Relaxed point defects in Al5CuS7Te (P-3m1)

Each is one defect in a periodic cell, named by the atoms that it adds and removes. Nearby atoms may have rearranged, and its site needn't be the most stable one. Unless it was free, the lattice is the bulk crystal's, which may come from another functional.

S in place of one Cu atom (Al30Cu5S43Te6, charge +1), loosely relaxed in r2SCAN+rVV10:
84
Lattice="0 0 12.4049 11.0359 6.3716 0 0 12.7432 0" pbc="T T T"
Te 3.677 10.603 1.323
Te 0.015 4.293 1.352
Te 7.344 4.293 1.358
S 1.753 13.724 1.73
S 5.656 13.698 1.666
S 3.672 4.332 1.787
S 9.217 7.458 1.832
S 7.393 10.566 1.843
S 9.203 13.828 1.85
S 11.002 16.952 1.837
S 1.787 7.503 1.87
S 5.576 7.496 1.877
Al 1.991 5.434 2.583
Al 5.358 5.425 2.585
Al 9.322 5.399 2.617
Al 3.682 8.35 2.599
Al 11.006 8.444 2.633
Al 1.707 11.651 2.623
Al 5.653 11.657 2.612
Al 9.073 11.761 2.614
Al 7.4 14.804 2.622
Cu 7.41 8.494 2.807
Cu 11 14.88 2.806
S 3.718 14.11 2.866
S 0.008 2.111 4.925
S 1.849 5.334 4.914
S 5.494 5.328 4.916
S 9.222 5.337 4.925
S 3.677 8.483 4.915
S 1.813 11.702 4.921
S 5.538 11.704 4.915
S 9.167 11.704 4.924
S 7.336 14.852 4.916
S 7.365 8.507 5.047
S 11.024 14.882 5.045
S 3.663 14.833 5.116
Al 1.77 3.24 6.236
Al 5.572 3.235 6.235
Al 3.675 6.376 6.183
Al 7.355 6.39 6.205
Al 11.025 6.369 6.22
Al 5.517 9.549 6.208
Al 1.835 9.551 6.208
Al 9.173 9.571 6.223
Al 7.361 12.743 6.209
Al 11.03 12.763 6.204
Al 9.213 15.941 6.222
Al 3.675 12.708 6.251
S 7.382 4.268 7.371
S 3.678 10.611 7.369
S 11.004 10.643 7.376
S 1.803 1.064 7.484
S 3.675 4.261 7.465
S 1.866 7.424 7.478
S 5.489 7.419 7.479
S 9.222 7.431 7.488
S 0.007 10.656 7.493
S 7.346 10.659 7.49
S 5.549 13.809 7.478
S 9.165 13.802 7.485
Cu 7.36 4.249 9.617
Cu 3.675 10.622 9.616
Cu 11.026 10.62 9.622
Al 1.707 0.998 9.803
Al 3.678 4.4 9.798
Al 1.964 7.371 9.796
Al 5.39 7.369 9.797
Al 9.32 7.372 9.808
Al 7.357 10.771 9.81
Al 5.646 13.746 9.799
Al 9.07 13.741 9.806
Al 11.034 17.143 9.813
S 1.81 5.3 10.524
S 5.544 5.3 10.531
S 9.169 5.305 10.549
S 3.678 8.529 10.549
S 1.867 11.677 10.549
S 5.486 11.679 10.536
S -0.001 2.16 10.561
S 9.218 11.676 10.556
S 7.356 14.904 10.558
Te 3.676 2.133 11.031
Te 0.002 8.5 11.035
Te 7.351 8.501 11.037

S in place of one Al atom (Al29Cu6S43Te6, charge +1), relaxed in r2SCAN+rVV10:
84
Lattice="0 0 12.4049 11.0359 6.3716 0 0 12.7432 0" pbc="T T T"
Te 0.051 4.22 1.125
Te 3.74 10.611 1.378
Te 7.395 16.934 1.379
S 7.412 10.613 1.657
S 9.235 13.727 1.685
S 1.86 1.095 1.844
S 3.659 4.209 1.838
S 1.824 7.436 1.839
S 9.182 7.44 1.842
S 5.579 7.445 1.875
S 0.016 10.553 1.872
S 5.536 13.793 1.862
S 9.128 11.698 2.318
Al 1.964 5.387 2.624
Al 5.404 5.354 2.603
Al 3.692 8.335 2.619
Al 11.028 8.348 2.622
Al 1.739 11.754 2.603
Al 9.339 18.117 2.619
Cu 7.381 8.6 2.744
Al 5.676 11.752 2.665
Al 7.374 14.684 2.671
Cu 10.964 14.789 2.748
Cu 3.7 14.855 2.79
S 1.818 5.312 4.911
S 5.489 5.319 4.904
S 9.219 5.337 4.915
S 3.666 8.464 4.914
S 11.023 8.517 4.91
S 1.815 11.702 4.904
S 5.574 11.681 4.943
S 7.386 14.82 4.946
S 7.359 8.542 5.035
S 11 14.844 5.039
S 3.69 14.86 5.041
S 9.126 11.73 5.155
Al 1.84 3.187 6.205
Al 5.52 3.189 6.204
Al 3.657 6.368 6.188
Al 7.353 6.394 6.19
Al 11.029 6.395 6.187
Al 1.82 9.553 6.191
Al 5.511 9.553 6.226
Al 3.677 12.741 6.205
Al 9.2 15.94 6.229
Al 9.177 9.636 6.27
Al 7.394 12.726 6.326
Al 10.962 12.726 6.275
S 0.042 4.224 7.419
S 7.35 4.263 7.352
S 3.664 10.62 7.352
S 1.81 1.048 7.469
S 3.679 4.281 7.469
S 1.849 7.42 7.473
S 5.486 7.412 7.466
S 9.214 7.438 7.47
S 0.004 10.661 7.467
S 5.54 13.794 7.499
S 7.299 10.613 7.576
S 9.174 13.864 7.58
Cu 7.345 4.241 9.598
Cu 3.677 10.631 9.6
Cu 11.027 10.622 9.653
Al 1.709 0.988 9.787
Al 3.678 4.397 9.786
Al 1.964 7.375 9.787
Al 5.383 7.356 9.786
Al 9.311 7.357 9.784
Al 0 10.774 9.787
Al 5.64 13.736 9.816
Al 7.327 10.759 9.865
Al 9.061 13.764 9.868
S 1.82 5.31 10.543
S 5.538 5.295 10.544
S 9.163 5.29 10.524
S 3.68 8.534 10.531
S 11.026 8.511 10.548
S 1.862 11.672 10.545
S 5.465 11.679 10.587
S 9.207 11.676 10.581
S 7.333 14.914 10.595
Te 3.665 2.132 11.021
Te 0.02 8.519 11.043
Te 7.347 8.467 11.04

Te in place of one Cu atom (Al30Cu5S42Te7, charge +3), relaxed in r2SCAN+rVV10:
84
Lattice="0 0 12.4049 11.0359 6.3716 0 0 12.7432 0" pbc="T T T"
Te 0.023 4.237 1.35
Te 3.681 10.643 1.354
Te 7.331 16.973 1.361
S 1.541 0.894 1.693
S 3.654 4.637 1.661
S 5.858 13.585 1.654
S 9.13 7.427 1.815
S 1.804 7.514 1.811
S 5.556 7.526 1.83
S 7.419 10.542 1.812
S 9.303 13.79 1.826
S 10.994 16.933 1.819
Te 3.727 14.879 2.366
Al 9.312 5.376 2.624
Al 3.675 8.368 2.625
Al 9.09 11.741 2.624
Al 1.824 5.507 2.669
Al 5.506 5.505 2.656
Al 10.88 8.409 2.673
Al 1.684 11.592 2.671
Al 5.689 11.566 2.666
Al 7.528 14.757 2.655
Cu 0.008 8.504 2.818
Cu 7.37 8.494 2.818
S 1.849 5.329 4.934
S 5.492 5.325 4.925
S 9.221 5.324 4.923
S 3.674 8.466 4.925
S 11.027 8.47 4.938
S 1.812 11.687 4.937
S 5.541 11.68 4.931
S 9.171 11.691 4.924
S 7.359 14.837 4.924
S 3.671 2.12 4.984
S 7.358 8.492 5.06
S 11.035 14.867 5.06
Al 1.752 3.232 6.25
Al 5.594 3.229 6.234
Al 3.675 6.389 6.224
Al 7.379 6.39 6.241
Al 11.016 6.36 6.231
Al 1.831 9.524 6.246
Al 5.521 9.522 6.245
Al 9.164 9.566 6.246
Al 3.674 12.644 6.247
Al 7.372 12.73 6.221
Al 11.007 12.763 6.245
Al 9.224 15.938 6.24
S 1.851 1.068 7.449
S 3.676 4.231 7.442
S 7.384 4.262 7.376
S 3.677 10.58 7.387
S 11.001 10.636 7.389
S 5.504 13.809 7.439
S 1.861 7.404 7.499
S 5.492 7.4 7.498
S 9.23 7.425 7.501
S 0.011 10.653 7.5
S 7.343 10.651 7.498
S 9.156 13.798 7.497
Cu 7.36 4.25 9.618
Cu 3.673 10.607 9.63
Cu 11.022 10.621 9.632
Al 1.699 0.98 9.798
Al 3.677 4.404 9.79
Al 1.965 7.367 9.825
Al 5.387 7.365 9.825
Al 9.314 7.354 9.826
Al 7.362 10.762 9.824
Al 5.652 13.725 9.788
Al 9.072 13.726 9.824
Al 11.028 17.133 9.826
S 0.004 2.153 10.545
S 1.812 5.285 10.534
S 5.542 5.285 10.538
S 1.867 11.669 10.547
S 5.482 11.67 10.533
S 7.347 14.9 10.535
S 9.163 5.289 10.568
S 3.677 8.525 10.578
S 9.221 11.665 10.579
Te 3.678 2.123 11.027
Te 7.353 8.495 11.039
Te 11.032 14.864 11.039

Te in place of one Cu atom (Al30Cu5S42Te7, charge +1), loosely relaxed in r2SCAN+rVV10:
84
Lattice="0 0 12.4049 11.0359 6.3716 0 0 12.7432 0" pbc="T T T"
Te 3.68 10.561 1.304
Te 0.025 4.257 1.372
Te 7.326 4.261 1.371
S 5.934 13.559 1.443
S 1.543 13.618 1.571
S 3.658 4.496 1.69
S 9.158 7.418 1.832
S 1.783 7.525 1.878
S 5.593 7.506 1.891
S 7.417 10.504 1.885
S 9.294 13.789 1.866
S 10.982 16.907 1.863
Al 5.372 5.444 2.604
Al 1.963 5.466 2.607
Al 3.69 8.334 2.61
Al 10.941 8.403 2.63
Al 1.702 11.617 2.606
Al 5.662 11.632 2.583
Al 9.086 11.728 2.622
Al 7.474 14.753 2.594
Al 9.308 18.109 2.624
Te 3.773 14.155 2.665
Cu 7.413 8.456 2.858
Cu 11.026 14.868 2.859
S 0.009 2.104 4.923
S 1.85 5.345 4.933
S 5.486 5.335 4.931
S 9.216 5.337 4.932
S 3.676 8.486 4.925
S 1.813 11.714 4.913
S 5.537 11.709 4.903
S 9.174 11.703 4.932
S 7.322 14.839 4.894
S 7.363 8.507 5.074
S 11.024 14.884 5.074
S 3.652 2.145 5.173
Al 5.561 3.243 6.25
Al 3.671 6.393 6.211
Al 7.353 6.394 6.22
Al 11.02 6.378 6.22
Al 1.835 9.562 6.218
Al 5.514 9.559 6.215
Al 9.172 9.579 6.233
Al 7.359 12.746 6.199
Al 11.027 12.767 6.221
Al 9.21 15.95 6.226
Al 1.775 3.249 6.265
Al 3.673 12.721 6.254
S 7.377 4.267 7.376
S 3.675 10.622 7.369
S 11.003 10.645 7.391
S 1.795 1.065 7.493
S 3.672 4.291 7.498
S 1.859 7.435 7.494
S 5.49 7.43 7.493
S 9.22 7.439 7.497
S 0.006 10.666 7.495
S 7.344 10.666 7.493
S 5.551 13.809 7.478
S 9.156 13.812 7.485
Cu 7.356 4.261 9.621
Cu 3.67 10.625 9.611
Cu 11.022 10.633 9.638
Al 1.696 1.002 9.807
Al 3.676 4.428 9.821
Al 1.957 7.381 9.808
Al 5.39 7.379 9.807
Al 9.314 7.38 9.813
Al 7.355 10.781 9.811
Al 5.647 13.751 9.794
Al 9.069 13.752 9.804
Al 11.03 17.154 9.813
S 1.802 5.314 10.548
S 1.865 11.682 10.55
S 5.481 11.685 10.529
S 7.355 14.914 10.549
S 5.549 5.314 10.551
S 9.166 5.313 10.554
S 3.674 8.538 10.55
S 11.029 8.54 10.565
S 9.212 11.691 10.563
Te 3.671 2.14 11.018
Te 7.35 8.514 11.038
Te 11.031 14.887 11.037

Te in place of one Cu atom (Al30Cu5S42Te7, charge +2, atomic moments summing to 0.6 μB), loosely relaxed in r2SCAN+rVV10:
84
Lattice="0 0 12.4049 11.0359 6.3716 0 0 12.7432 0" pbc="T T T"
Te 3.685 10.615 1.348
Te 0.035 4.244 1.353
Te 7.338 4.248 1.359
S 5.906 13.604 1.509
S 1.497 0.887 1.558
S 3.682 4.392 1.762
S 9.134 7.408 1.819
S 1.823 7.46 1.835
S 5.544 7.462 1.85
S 7.439 10.497 1.834
S 9.296 13.778 1.84
S 10.979 16.885 1.841
Al 3.681 8.343 2.625
Al 10.896 8.407 2.637
Al 1.661 11.62 2.611
Al 5.723 11.615 2.595
Al 9.099 11.723 2.619
Te 3.711 14.292 2.619
Al 7.51 14.766 2.621
Al 9.312 18.103 2.623
Al 1.929 5.423 2.651
Al 5.437 5.42 2.652
Cu 7.358 8.442 2.818
Cu 0.027 8.459 2.822
S 0.004 2.114 4.918
S 1.854 5.34 4.947
S 5.492 5.337 4.948
S 9.215 5.336 4.925
S 3.674 8.484 4.926
S 1.813 11.734 4.901
S 5.54 11.732 4.889
S 9.175 11.703 4.923
S 7.34 14.852 4.904
S 3.662 2.178 5.148
S 0 8.508 5.056
S 7.35 8.506 5.054
Al 3.673 6.4 6.234
Al 7.362 6.403 6.233
Al 11.017 6.382 6.213
Al 1.833 9.559 6.223
Al 5.516 9.557 6.219
Al 9.166 9.58 6.228
Al 7.366 12.752 6.199
Al 11.022 12.775 6.233
Al 9.218 15.952 6.225
Al 1.764 3.256 6.282
Al 5.579 3.252 6.273
Al 3.673 12.728 6.254
S 7.389 4.276 7.385
S 3.676 10.628 7.361
S 10.994 10.651 7.394
S 1.804 1.074 7.478
S 3.675 4.287 7.5
S 1.859 7.435 7.5
S 5.49 7.433 7.499
S 9.223 7.445 7.489
S 0.012 10.669 7.485
S 7.339 10.67 7.482
S 5.543 13.817 7.468
S 9.158 13.815 7.484
Cu 7.355 4.263 9.63
Cu 3.672 10.623 9.606
Cu 11.023 10.636 9.641
Al 1.694 0.998 9.803
Al 3.675 4.428 9.827
Al 1.96 7.382 9.821
Al 5.385 7.38 9.82
Al 9.314 7.377 9.813
Al 7.354 10.78 9.808
Al 5.65 13.744 9.795
Al 9.068 13.747 9.809
Al 11.031 17.152 9.812
S 1.868 11.679 10.545
S 5.479 11.681 10.53
S 7.352 14.913 10.549
S 1.803 5.312 10.557
S 5.546 5.311 10.561
S 9.168 5.311 10.555
S 3.673 8.545 10.564
S 11.03 8.54 10.556
S 9.211 11.686 10.566
Te 3.674 2.135 11.013
Te 7.353 8.514 11.036
Te 11.028 14.885 11.037

Cu in place of one S atom (Al30Cu7S41Te6, charge +3), loosely relaxed in r2SCAN+rVV10:
84
Lattice="0 0 12.4049 11.0359 6.3716 0 0 12.7432 0" pbc="T T T"
Te 3.679 10.626 1.339
Te 10.971 10.607 1.306
Te 7.43 16.979 1.309
S 3.681 4.377 1.606
S 1.797 7.51 1.846
S 5.567 7.512 1.856
S 9.165 7.459 1.881
S 0.018 10.6 1.898
S 7.343 10.599 1.895
S 9.237 13.832 1.887
S 1.832 1.085 2.007
S 5.541 13.823 1.964
Cu 3.69 2.233 2.157
Al 1.85 5.428 2.458
Al 5.511 5.428 2.46
Al 9.345 5.401 2.623
Al 3.68 8.363 2.609
Al 10.989 8.404 2.646
Al 1.751 11.717 2.639
Al 5.609 11.721 2.632
Al 9.054 11.77 2.62
Al 7.406 14.772 2.64
Cu 7.379 8.516 2.823
Cu 11.026 14.885 2.824
Cu 3.677 4.189 3.846
S 1.888 5.189 4.864
S 5.465 5.188 4.864
S 3.679 8.403 4.93
S 9.154 11.702 4.945
S 9.237 18.074 4.948
S 11.01 8.504 4.972
S 1.857 11.641 4.964
S 5.499 11.652 4.958
S 7.377 14.873 4.966
S 0 8.46 5.063
S 7.358 8.462 5.062
Al 3.68 6.333 6.2
Al 1.83 9.461 6.236
Al 5.528 9.463 6.236
Al 9.131 9.578 6.236
Al 0.019 12.722 6.206
Al 7.337 12.725 6.2
Al 9.261 15.948 6.236
Al 7.507 6.452 6.336
Al 10.888 12.822 6.333
Al 1.553 3.31 6.371
Al 3.678 12.387 6.36
Al 5.803 16.054 6.371
S 3.681 4.151 7.363
S 1.918 13.831 7.361
S 5.44 13.835 7.36
S 7.493 4.338 7.466
S 1.848 7.337 7.489
S 5.513 7.336 7.49
S 9.292 7.456 7.544
S 3.681 10.418 7.469
S 0.036 10.639 7.508
S 7.322 10.643 7.505
S 10.901 10.711 7.468
S 9.101 13.826 7.54
Cu 3.676 10.557 9.715
Cu 10.995 10.636 9.71
Cu 7.384 17.004 9.708
Al 3.679 4.344 9.756
Al 1.962 7.337 9.83
Al 5.398 7.337 9.832
Al 0.003 10.745 9.835
Al 7.355 10.747 9.833
Al 1.739 13.731 9.758
Al 5.617 13.734 9.755
Al 9.327 7.358 9.875
Al 9.066 13.729 9.874
S 0.04 2.146 10.524
S 1.832 5.253 10.518
S 5.522 5.255 10.529
S 1.876 11.676 10.511
S 5.479 11.677 10.501
S 7.318 14.888 10.525
S 3.679 8.469 10.606
S 9.188 11.669 10.625
S 9.199 18.037 10.612
Te 3.677 14.848 11.015
Te 0.014 8.481 11.069
Te 7.346 8.484 11.073

Cu in place of one S atom (Al30Cu7S41Te6, charge -1), loosely relaxed in r2SCAN+rVV10:
84
Lattice="0 0 12.4049 11.0359 6.3716 0 0 12.7432 0" pbc="T T T"
Te 7.461 16.969 1.334
Te 3.811 10.631 1.368
Te 10.967 10.716 1.588
S 3.818 4.205 1.724
S 0.101 10.676 1.739
S 1.93 1.12 1.816
S 1.926 7.452 1.804
S 9.227 7.459 1.847
S 5.641 7.459 1.879
S 5.563 13.808 1.856
S 9.306 13.745 2.084
S 7.64 10.722 2.266
Al 2.1 5.349 2.468
Al 0.061 1.991 2.602
Al 5.493 5.371 2.565
Al 3.769 8.363 2.594
Cu 0.107 8.571 2.643
Al 1.816 11.795 2.56
Al 7.423 14.719 2.618
Al 9.404 18.135 2.575
Al 5.766 11.761 2.659
Cu 7.444 8.526 2.822
Cu 3.752 14.891 2.766
Al 9.295 11.889 3.416
S 2.149 5.261 4.789
S 5.562 5.297 4.887
S 11.022 8.404 4.897
S 3.71 8.467 4.902
S 0.115 8.844 4.888
S 5.453 11.644 4.947
S 1.863 11.751 4.889
S 7.331 14.827 4.909
S 9.231 18.053 4.895
S 3.677 2.122 5.017
S 7.299 8.435 5.071
Al 0.388 6.658 5.49
Cu 9.529 11.816 5.782
Al 1.771 3.151 6.146
Al 3.758 6.344 6.177
Al 7.363 6.32 6.191
Al 5.467 9.503 6.248
Al 1.881 9.642 6.189
Al 7.285 12.574 6.188
Al 0 12.732 6.167
Al 3.669 12.752 6.19
Al 5.526 15.898 6.165
Al 9.176 15.885 6.175
Al 9.004 9.477 6.321
S 10.921 10.534 7.237
S 1.875 7.421 7.326
S 3.659 4.241 7.44
S 3.642 10.622 7.387
S 9.143 13.742 7.356
S 7.348 16.955 7.352
S 1.794 1.037 7.476
S 5.484 7.358 7.501
S 9.18 7.353 7.499
S 5.523 13.743 7.469
S 11.019 17.014 7.471
S 7.164 10.475 7.644
Cu 10.918 10.594 9.49
Cu 3.614 10.597 9.637
Al 9.007 13.67 9.641
Cu 7.302 16.957 9.601
Al 3.628 4.361 9.737
Al 1.881 7.316 9.653
Al 1.654 0.97 9.784
Al 5.344 7.318 9.813
Al 9.264 7.337 9.816
Al 5.597 13.694 9.78
Al 10.989 17.111 9.775
Al 7.241 10.693 9.9
S 1.729 5.252 10.407
S 5.481 5.245 10.542
S 3.586 8.462 10.479
S 10.98 8.524 10.519
S 9.145 11.634 10.491
S 7.332 14.842 10.493
S 9.123 18.003 10.534
S 1.798 11.653 10.559
S 5.4 11.66 10.614
Te 10.965 14.8 10.932
Te 3.63 2.107 10.99
Te 7.298 8.423 11.125

Cu in place of one S atom (Al30Cu7S41Te6, charge -3), relaxed in r2SCAN+rVV10:
84
Lattice="0 0 12.4049 11.0359 6.3716 0 0 12.7432 0" pbc="T T T"
Te 0.019 4.208 1.362
Te 3.761 10.555 1.357
Te 7.431 16.901 1.374
S 3.753 4.152 1.765
S 5.556 7.365 1.834
S 9.22 7.393 1.826
S 0.058 10.586 1.831
S 1.94 13.758 1.803
S 1.851 7.372 1.885
S 5.571 13.747 1.912
S 7.519 10.586 2.007
S 9.27 13.603 2.083
Al 0.071 1.931 2.547
Al 2.024 5.268 2.586
Al 5.44 5.296 2.589
Al 3.711 8.292 2.61
Al 1.795 11.712 2.594
Al 9.366 18.086 2.608
Cu 7.378 8.441 2.74
Cu 0.015 8.457 2.744
Al 5.733 11.668 2.66
Al 7.446 14.644 2.679
Cu 3.736 14.828 2.774
Al 9.263 11.548 3.18
S 0.077 1.943 4.845
S 2.04 5.213 4.852
S 5.513 5.267 4.894
S 9.219 5.376 4.915
S 3.672 8.444 4.91
S 5.486 11.586 4.916
S 1.898 11.709 4.9
S 7.406 14.982 4.93
S 7.215 8.34 4.985
S 0.029 8.891 4.967
S 3.713 14.837 5.028
Cu 9.734 11.457 5.417
Al 1.791 3.181 6.125
Al 3.667 6.297 6.129
Al 9.06 9.356 6.061
Al 7.741 12.604 6.085
Al 10.908 13.259 6.086
Al 7.294 6.338 6.185
Al 5.495 9.524 6.221
Al 1.88 9.647 6.188
Al 0.066 12.743 6.172
Al 3.783 12.734 6.175
Al 5.547 15.875 6.188
Al 9.174 16.085 6.238
S 10.931 10.46 7.205
S 7.305 4.305 7.396
S 9.189 7.347 7.433
S 1.843 7.469 7.4
S 3.671 10.629 7.379
S 3.664 4.242 7.459
S 5.415 7.368 7.471
S 0.045 10.744 7.506
S 1.849 13.8 7.455
S 5.591 13.782 7.469
S 7.243 10.319 7.585
S 9.287 14.213 7.655
Cu 10.929 10.684 9.446
Cu 3.632 10.662 9.631
Al 1.671 1.035 9.738
Cu 7.298 4.28 9.651
Al 3.631 4.419 9.739
Al 1.887 7.403 9.711
Al 9.263 7.407 9.738
Al 5.606 13.767 9.738
Al 5.361 7.388 9.774
Al 7.278 10.745 9.772
Al 9.04 13.873 9.848
Al 11.02 17.179 9.807
S 1.732 5.321 10.41
S 9.153 11.736 10.426
S 9.143 5.341 10.525
S 3.619 8.531 10.499
S 10.983 8.578 10.455
S 5.466 5.332 10.562
S 1.83 11.738 10.571
S 5.451 11.714 10.554
S 7.271 14.938 10.62
Te 3.628 2.157 10.996
Te 7.321 8.494 11.083
Te 0.014 8.555 11.111

Cu in place of one S atom (Al30Cu7S41Te6, charge +2, atomic moments summing to 0.5 μB), relaxed in r2SCAN+rVV10:
84
Lattice="0 0 12.4049 11.0359 6.3716 0 0 12.7432 0" pbc="T T T"
Te 3.679 10.617 1.339
Te 11.031 10.605 1.344
Te 7.365 16.979 1.346
S 9.162 7.443 1.847
S 1.826 7.468 1.805
S 5.54 7.47 1.819
S 7.36 10.57 1.873
S 1.811 13.777 1.909
S 5.553 13.776 1.879
S 9.236 13.814 1.856
S 11.033 16.939 1.875
S 3.679 4.203 2.111
Cu 3.688 14.748 2.523
Al 1.874 5.44 2.602
Al 5.484 5.439 2.605
Al 3.68 8.358 2.603
Al 10.995 8.367 2.621
Al 1.727 11.693 2.618
Al 5.631 11.699 2.613
Al 9.067 11.752 2.599
Al 7.397 14.738 2.618
Al 9.329 18.126 2.599
Cu 0.013 8.471 2.801
Cu 7.353 8.477 2.802
Cu 3.67 3.607 4.431
S 9.229 5.33 4.918
S 1.866 5.372 4.917
S 5.491 5.371 4.92
S 3.679 8.469 4.924
S 11.029 8.498 4.927
S 1.855 11.667 4.941
S 5.5 11.677 4.938
S 9.162 11.704 4.918
S 7.358 14.87 4.925
S 0.001 8.48 5.045
S 7.359 8.489 5.045
Al 3.681 6.427 6.247
Al 1.819 9.506 6.224
Al 5.54 9.509 6.225
Al 9.17 9.578 6.207
Al 0.009 12.745 6.175
Al 7.345 12.75 6.174
Al 9.221 15.948 6.207
Al 1.727 3.28 6.256
Al 5.63 3.284 6.258
Al 7.423 6.412 6.26
Al 10.972 12.782 6.258
Al 3.677 12.441 6.358
S 3.682 4.258 7.45
S 7.407 4.29 7.393
S 10.988 10.661 7.392
S 1.926 13.827 7.36
S 5.43 13.831 7.361
S 1.849 7.406 7.514
S 5.514 7.406 7.515
S 9.258 7.439 7.488
S 3.68 10.459 7.455
S 0.014 10.662 7.478
S 7.345 10.667 7.479
S 9.134 13.81 7.488
Cu 7.359 4.271 9.636
Cu 11.03 10.643 9.635
Al 1.751 1.016 9.741
Cu 3.677 10.583 9.701
Al 5.608 13.761 9.74
Al 3.681 4.401 9.805
Al 1.96 7.373 9.843
Al 5.401 7.372 9.845
Al 9.327 7.369 9.812
Al 7.367 10.779 9.8
Al 9.066 13.741 9.812
Al 11.029 17.149 9.8
S 0.032 2.158 10.49
S 1.816 5.293 10.548
S 1.865 11.7 10.499
S 5.492 11.7 10.492
S 7.327 14.901 10.493
S 5.542 5.295 10.557
S 9.174 5.309 10.56
S 3.681 8.502 10.62
S 9.22 11.683 10.567
Te 3.679 2.133 11.033
Te 7.376 8.521 11.042
Te 11.021 14.89 11.039

Cu in place of one S atom (Al30Cu7S41Te6, charge -2, atomic moments summing to 0.5 μB), loosely relaxed in r2SCAN+rVV10:
84
Lattice="0 0 12.4049 11.0359 6.3716 0 0 12.7432 0" pbc="T T T"
Te 3.747 10.548 1.352
Te 10.998 10.589 1.436
Te 7.417 16.886 1.382
S 3.713 4.151 1.779
S 5.545 7.353 1.815
S 9.204 7.377 1.813
S 0.041 10.554 1.85
S 1.927 13.746 1.793
S 1.838 7.369 1.88
S 5.552 13.753 1.878
S 7.474 10.562 1.978
S 9.252 13.564 2.143
Al 0.056 1.906 2.535
Al 2 5.279 2.607
Al 5.418 5.289 2.576
Al 3.704 8.284 2.599
Al 1.778 11.698 2.583
Al 5.706 11.679 2.627
Al 9.353 18.073 2.603
Cu 7.365 8.42 2.728
Al 7.423 14.63 2.666
Cu 0.007 8.429 2.766
Cu 3.721 14.819 2.769
Al 9.147 11.504 3.207
S 0.083 1.922 4.841
S 1.98 5.256 4.88
S 5.499 5.267 4.891
S 9.218 5.36 4.914
S 3.69 8.457 4.903
S 1.905 11.701 4.895
S 5.554 11.653 4.905
S 7.391 14.943 4.939
S 7.237 8.335 4.975
S 0.03 8.84 4.996
S 3.706 14.849 5.023
Cu 9.702 11.474 5.455
Al 9.14 9.294 5.997
Al 1.805 3.178 6.129
Al 3.67 6.321 6.131
Al 7.674 12.724 6.098
Al 7.296 6.334 6.187
Al 1.895 9.644 6.183
Al 5.54 9.559 6.192
Al 0.067 12.72 6.18
Al 3.774 12.747 6.173
Al 10.919 13.252 6.183
Al 5.528 15.898 6.196
Al 9.181 16.08 6.243
S 10.947 10.431 7.213
S 7.308 4.303 7.393
S 9.195 7.343 7.432
S 1.851 7.48 7.431
S 3.705 10.636 7.358
S 3.67 4.261 7.463
S 5.445 7.408 7.469
S 7.346 10.514 7.467
S 0.042 10.719 7.516
S 1.857 13.789 7.453
S 5.606 13.791 7.458
S 9.198 14.153 7.648
Cu 10.954 10.672 9.452
Cu 7.306 4.279 9.65
Cu 3.651 10.658 9.609
Al 1.686 1.029 9.743
Al 1.902 7.4 9.748
Al 9.283 7.405 9.741
Al 7.325 10.78 9.712
Al 5.624 13.767 9.746
Al 3.642 4.422 9.753
Al 5.365 7.393 9.771
Al 11.027 17.185 9.822
Al 9.04 13.864 9.881
S 1.743 5.315 10.434
S 9.185 11.732 10.446
S 9.147 5.345 10.531
S 3.632 8.541 10.507
S 11.002 8.572 10.467
S 5.483 11.703 10.516
S 5.479 5.339 10.562
S 1.852 11.728 10.561
S 7.277 14.943 10.635
Te 3.647 2.151 10.989
Te 7.332 8.534 11.02
Te 0.013 8.556 11.112

Cu in place of one Te atom (Al30Cu7S42Te5, charge +1), relaxed in r2SCAN+rVV10:
84
Lattice="0 0 12.4049 11.0359 6.3716 0 0 12.7432 0" pbc="T T T"
Te 7.351 4.244 1.38
Te 3.671 10.62 1.38
Cu 11.025 10.617 1.362
S 1.827 1.187 1.82
S 3.556 4.189 1.823
S 1.726 7.36 1.822
S 9.203 7.553 1.818
S 7.46 10.569 1.818
S 9.293 13.736 1.819
S 5.504 7.429 1.855
S 5.526 13.793 1.853
S 11.027 17.005 1.855
Al 5.313 5.35 2.58
Al 9.318 5.455 2.583
Al 3.608 8.304 2.579
Al 5.701 11.717 2.585
Al 1.698 11.829 2.585
Al 7.412 14.677 2.587
Al 1.871 5.33 2.664
Al 11.031 8.446 2.661
Al 9.144 11.707 2.663
Cu 7.337 8.485 2.783
Cu 3.706 14.846 2.784
Cu 11.029 14.897 2.785
S 1.822 5.302 4.936
S 5.459 5.308 4.893
S 9.215 5.354 4.895
S 3.645 8.449 4.892
S 11.03 8.503 4.936
S 1.807 11.728 4.896
S 5.564 11.679 4.897
S 9.199 11.676 4.938
S 7.379 14.819 4.898
S 3.673 2.121 5.036
S 7.352 8.494 5.035
S 11.029 14.865 5.036
Al 1.842 3.18 6.24
Al 5.512 3.183 6.182
Al 3.68 6.374 6.203
Al 7.353 6.371 6.183
Al 1.834 9.556 6.182
Al 5.513 9.555 6.183
Al 9.184 9.551 6.24
Al 3.675 12.742 6.185
Al 7.348 12.743 6.208
Al 11.031 12.751 6.242
Al 9.193 15.929 6.185
Al 11.031 19.108 6.205
S 7.352 4.246 7.332
S 3.674 10.617 7.332
S 11.03 10.617 7.386
S 1.805 1.051 7.487
S 3.671 4.279 7.484
S 1.861 7.414 7.485
S 5.491 7.419 7.462
S 9.223 7.423 7.486
S 7.362 10.648 7.487
S 5.538 13.791 7.463
S 9.17 13.782 7.489
S 11.034 17.017 7.463
Cu 7.354 4.245 9.58
Cu 3.676 10.619 9.58
Cu 11.03 10.617 9.623
Al 1.708 0.998 9.81
Al 3.668 4.391 9.807
Al 1.96 7.352 9.807
Al 5.382 7.356 9.78
Al 9.327 7.371 9.808
Al 0.001 10.775 9.781
Al 7.368 10.762 9.81
Al 5.651 13.727 9.781
Al 9.078 13.722 9.812
S 5.543 5.291 10.526
S 9.165 5.295 10.519
S 3.675 8.528 10.527
S 1.869 11.668 10.53
S 5.49 11.661 10.522
S 7.36 14.898 10.528
S -0.001 2.164 10.597
S 1.803 5.288 10.586
S 9.231 11.66 10.6
Te 0.005 8.509 11.019
Te 7.346 8.485 11.018
Te 3.689 14.858 11.02
